Relaxed structures: Fm-3m Pt(100) on Pmn21 AgCd2GaS4(010)

15 cells of Pt(100) on 2 of AgCd2GaS4(010), with [011] along [100]; the film is strained by −2.5% and −5.0% in the plane and +5.2% along its normal. The learned potential PET-MAD placed the film on the substrate, for up to three pairs of terminations. DFT then relaxed up to 6 Å on each side of the interface, with the rest of the substrate held and the rest of the film rigid, and the same atoms of each slab alone.

The interface (Ag16Cd32Ga16Pt90S64), relaxed in r2SCAN+rVV10:
218
Lattice="0 8.1352 0 -13.2182 0 0 0 0 51.2" pbc="T T F"
S -7.181 2.192 6.675
S -0.572 2.192 6.675
S -7.184 5.959 6.686
S -0.575 5.959 6.686
Cd -9.462 2.042 7.451
Cd -2.853 2.042 7.451
Cd -9.466 6.091 7.459
Cd -2.857 6.091 7.459
S -10.879 4.066 7.729
S -4.269 4.066 7.729
Ga -13.192 4.073 7.755
Ga -6.583 4.073 7.755
Ag -6.689 0.011 7.88
Ag -0.08 0.011 7.88
S -10.696 0.002 8.189
S -4.087 0.002 8.189
S -7.316 4.068 9.977
S -0.707 4.068 9.977
Ag -9.873 4.065 10.089
Ag -3.264 4.065 10.089
Ga -9.904 0 10.327
S -7.627 0 10.31
Ga -3.295 0 10.327
S -1.018 0 10.31
S -10.651 1.896 11.307
S -4.042 1.896 11.307
Cd -13.188 2.056 11.315
Cd -6.579 2.056 11.315
Cd -13.188 6.079 11.315
Cd -6.579 6.079 11.315
S -10.651 6.239 11.307
S -4.042 6.239 11.307
Cd -9.883 2.011 13.73
Cd -3.274 2.011 13.73
S -7.346 2.171 13.738
S -0.737 2.171 13.738
S -7.346 5.964 13.738
S -0.737 5.964 13.738
Cd -9.883 6.124 13.73
Cd -3.274 6.124 13.73
S -10.932 4.068 14.747
S -4.323 4.068 14.747
Ga -13.207 4.068 14.759
Ga -6.598 4.068 14.759
Ag -13.21 0 14.861
Ag -6.601 0 14.861
S -10.676 0 15.045
S -4.067 0 15.045
S -7.371 4.068 16.902
S -0.762 4.068 16.902
Ag -9.906 4.068 17.086
Ag -3.297 4.068 17.086
Ga -9.902 0 17.187
S -7.627 0 17.2
Ga -3.293 0 17.187
S -1.018 0 17.2
S -10.651 1.896 18.209
S -4.042 1.896 18.209
Cd -13.188 2.056 18.217
Cd -6.579 2.056 18.217
Cd -13.188 6.079 18.217
Cd -6.579 6.079 18.217
S -10.651 6.239 18.209
S -4.042 6.239 18.209
Cd -9.883 2.011 20.632
Cd -3.274 2.011 20.632
S -7.346 2.171 20.64
S -0.737 2.171 20.64
S -7.346 5.964 20.64
S -0.737 5.964 20.64
Cd -9.883 6.124 20.632
Cd -3.274 6.124 20.632
S -10.932 4.068 21.649
S -4.323 4.068 21.649
Ga -13.207 4.068 21.662
Ga -6.598 4.068 21.662
Ag -13.21 0 21.763
Ag -6.601 0 21.763
S -10.676 0 21.947
S -4.067 0 21.947
S -7.371 4.068 23.804
S -0.762 4.068 23.804
Ag -9.906 4.068 23.988
Ag -3.297 4.068 23.988
Ga -9.902 0 24.09
S -7.627 0 24.102
Ga -3.293 0 24.09
S -1.018 0 24.102
S -10.651 1.896 25.112
S -4.042 1.896 25.112
Cd -13.188 2.056 25.119
Cd -6.579 2.056 25.119
Cd -13.188 6.079 25.119
Cd -6.579 6.079 25.119
S -10.651 6.239 25.112
S -4.042 6.239 25.112
Cd -9.914 2.167 27.529
S -7.373 2.221 27.491
S -0.779 2.153 27.488
S -0.808 5.944 27.491
S -7.353 5.981 27.502
Cd -9.894 6.131 27.528
Cd -3.324 2.057 27.578
Cd -3.345 6.044 27.572
Ga -6.582 4.092 28.507
Ga -0.077 4.057 28.525
Ag -13.194 8.115 28.55
Ag -6.659 0.039 28.563
S -10.675 0.079 28.711
S -11.006 4.157 28.662
S -4.334 4.047 28.827
S -4.132 8.113 28.857
S -1.158 3.911 30.519
S -7.59 4.102 30.537
Ga -9.875 0.231 30.838
S -1.001 7.958 30.836
S -7.632 0.117 30.878
Ga -3.233 8.012 30.926
Ag -10.156 4.491 31.154
Ag -3.744 3.903 31.645
S -10.846 2.142 31.69
Cd -0.339 2.038 32.018
Cd -7.134 6.009 32.046
S -10.99 6.7 31.969
Cd -0.53 5.718 32.11
Cd -7.058 2.285 32.181
S -3.876 1.554 32.402
S -3.909 6.268 32.355
Pt -10.485 5.095 33.936
Pt -10.527 2.357 33.956
Pt -10.563 7.746 34.026
Pt -5.398 1.172 34.099
Pt -2.395 1.202 34.131
Pt -5.406 6.581 34.081
Pt -2.447 6.576 34.122
Pt -12.971 3.828 34.239
Pt -8.067 3.823 34.279
Pt -5.317 3.877 34.296
Pt -2.514 3.89 34.34
Pt -8.147 1.082 34.381
Pt -8.142 6.53 34.449
Pt -12.927 1.107 34.457
Pt -12.981 6.546 34.513
Pt -3.952 7.946 36.179
Pt -6.595 2.488 36.331
Pt -3.935 2.497 36.286
Pt -6.592 5.213 36.345
Pt -3.945 5.26 36.278
Pt -6.566 7.924 36.257
Pt -1.346 7.942 36.294
Pt -11.849 2.523 36.449
Pt -9.255 2.496 36.401
Pt -1.273 2.509 36.37
Pt -9.255 5.154 36.437
Pt -1.288 5.223 36.387
Pt -11.845 5.163 36.451
Pt -11.868 7.922 36.528
Pt -9.267 7.919 36.459
Pt -7.877 1.137 38.438
Pt -5.256 1.141 38.375
Pt -2.655 1.147 38.392
Pt -5.255 3.862 38.4
Pt -2.643 3.868 38.408
Pt -7.885 6.563 38.427
Pt -5.257 6.587 38.381
Pt -2.658 6.595 38.395
Pt -10.549 1.148 38.474
Pt -0.023 1.146 38.463
Pt -10.546 3.849 38.462
Pt -7.883 3.843 38.463
Pt -0.001 3.852 38.484
Pt -10.553 6.559 38.48
Pt -0.02 6.564 38.456
Pt -11.881 2.499 40.501
Pt -9.238 2.499 40.501
Pt -6.594 2.499 40.501
Pt -3.95 2.499 40.501
Pt -1.307 2.499 40.501
Pt -11.881 5.21 40.501
Pt -9.238 5.21 40.501
Pt -6.594 5.21 40.501
Pt -3.95 5.21 40.501
Pt -1.307 5.21 40.501
Pt -11.881 7.922 40.501
Pt -9.238 7.922 40.501
Pt -6.594 7.922 40.501
Pt -3.95 7.922 40.501
Pt -1.307 7.922 40.501
Pt -13.205 1.142 42.565
Pt -10.561 1.142 42.565
Pt -7.917 1.142 42.565
Pt -5.274 1.142 42.565
Pt -2.63 1.142 42.565
Pt -13.205 3.853 42.565
Pt -10.561 3.853 42.565
Pt -7.917 3.853 42.565
Pt -5.274 3.853 42.565
Pt -2.63 3.853 42.565
Pt -13.205 6.565 42.565
Pt -10.561 6.565 42.565
Pt -7.917 6.565 42.565
Pt -5.274 6.565 42.565
Pt -2.63 6.565 42.565
Pt -11.883 2.5 44.585
Pt -9.239 2.5 44.585
Pt -6.596 2.5 44.585
Pt -3.952 2.5 44.585
Pt -1.308 2.5 44.585
Pt -11.883 5.211 44.585
Pt -9.239 5.211 44.585
Pt -6.596 5.211 44.585
Pt -3.952 5.211 44.585
Pt -1.308 5.211 44.585
Pt -11.883 7.923 44.585
Pt -9.239 7.923 44.585
Pt -6.596 7.923 44.585
Pt -3.952 7.923 44.585
Pt -1.308 7.923 44.585

The strained slab of Fm-3m Pt(100) alone (Pt90), relaxed in r2SCAN+rVV10:
90
Lattice="0 8.1352 0 -13.2182 0 0 0 0 24" pbc="T T F"
Pt -10.54 2.518 6.72
Pt -10.54 5.23 6.72
Pt -10.54 7.942 6.72
Pt -12.947 1.161 6.992
Pt -8.133 1.161 6.993
Pt -5.308 1.159 7.015
Pt -2.554 1.16 7.015
Pt -12.947 3.873 6.992
Pt -8.133 3.873 6.993
Pt -5.308 3.871 7.015
Pt -2.554 3.872 7.014
Pt -12.947 6.585 6.992
Pt -8.133 6.585 6.993
Pt -5.308 6.583 7.015
Pt -2.554 6.583 7.015
Pt -6.611 2.515 9.006
Pt -3.932 2.515 9.007
Pt -1.254 2.516 9.006
Pt -6.611 5.227 9.006
Pt -3.932 5.226 9.007
Pt -1.253 5.227 9.006
Pt -6.611 7.938 9.006
Pt -3.932 7.938 9.007
Pt -1.253 7.939 9.006
Pt -11.845 2.516 9.126
Pt -9.238 2.516 9.126
Pt -11.845 5.227 9.126
Pt -9.238 5.227 9.126
Pt -11.845 7.939 9.126
Pt -9.238 7.939 9.126
Pt -13.21 1.157 11.13
Pt -10.543 1.156 11.147
Pt -7.875 1.157 11.129
Pt -5.245 1.156 11.086
Pt -2.622 1.157 11.086
Pt -13.21 3.869 11.13
Pt -10.543 3.868 11.147
Pt -7.874 3.868 11.129
Pt -5.245 3.868 11.086
Pt -2.622 3.868 11.086
Pt -13.21 6.58 11.13
Pt -10.542 6.58 11.147
Pt -7.874 6.58 11.13
Pt -5.245 6.58 11.086
Pt -2.622 6.58 11.086
Pt -11.865 2.509 13.178
Pt -9.222 2.509 13.178
Pt -6.578 2.509 13.178
Pt -3.934 2.509 13.178
Pt -1.291 2.509 13.178
Pt -11.865 5.221 13.178
Pt -9.222 5.221 13.178
Pt -6.578 5.221 13.178
Pt -3.934 5.221 13.178
Pt -1.291 5.221 13.178
Pt -11.865 7.933 13.178
Pt -9.222 7.933 13.178
Pt -6.578 7.933 13.178
Pt -3.934 7.933 13.178
Pt -1.291 7.933 13.178
Pt -13.189 1.153 15.242
Pt -10.545 1.153 15.242
Pt -7.901 1.153 15.242
Pt -5.258 1.153 15.242
Pt -2.614 1.153 15.242
Pt -13.189 3.864 15.242
Pt -10.545 3.864 15.242
Pt -7.901 3.864 15.242
Pt -5.258 3.864 15.242
Pt -2.614 3.864 15.242
Pt -13.189 6.576 15.242
Pt -10.545 6.576 15.242
Pt -7.901 6.576 15.242
Pt -5.258 6.576 15.242
Pt -2.614 6.576 15.242
Pt -11.867 2.51 17.262
Pt -9.223 2.51 17.262
Pt -6.58 2.51 17.262
Pt -3.936 2.51 17.262
Pt -1.292 2.51 17.262
Pt -11.867 5.222 17.262
Pt -9.223 5.222 17.262
Pt -6.58 5.222 17.262
Pt -3.936 5.222 17.262
Pt -1.292 5.222 17.262
Pt -11.867 7.934 17.262
Pt -9.223 7.934 17.262
Pt -6.58 7.934 17.262
Pt -3.936 7.934 17.262
Pt -1.292 7.934 17.262
